Relaxed crystal structures

HoPdAs (Pnma), relaxed in r2SCAN:
{"group": "Pnma", "cell": {"a": 7.026, "b": 4.094, "c": 7.89}, "sites": [["Ho", "4c", 0.0327, 0.25, 0.1924], ["Pd", "4c", 0.1422, 0.25, 0.563], ["As", "4c", 0.2454, 0.25, 0.8796]]}

YAsS (Pnma), relaxed in r2SCAN:
{"group": "Pnma", "cell": {"a": 7.061, "b": 3.77, "c": 9.527}, "sites": [["Y", "4c", 0.2062, 0.25, 0.3385], ["S", "4c", 0.0843, 0.25, 0.6593], ["As", "4c", 0.1019, 0.25, 0.0404]]}

ScAsS (Cmcm), relaxed in r2SCAN:
{"group": "Cmcm", "cell": {"a": 3.608, "b": 18.117, "c": 3.708}, "sites": [["Sc", "4c", 0, 0.1599, 0.25], ["As", "4c", 0, 0.5426, 0.25], ["S", "4c", 0, 0.3109, 0.25]]}

LiCaAs (P4/nmm), relaxed in r2SCAN:
{"group": "P4/nmm", "origin": 2, "cell": {"a": 4.243, "c": 6.901}, "sites": [["Li", "2a", 0.75, 0.25, 0], ["Ca", "2c", 0.25, 0.25, 0.6683], ["As", "2c", 0.25, 0.25, 0.2331]]}
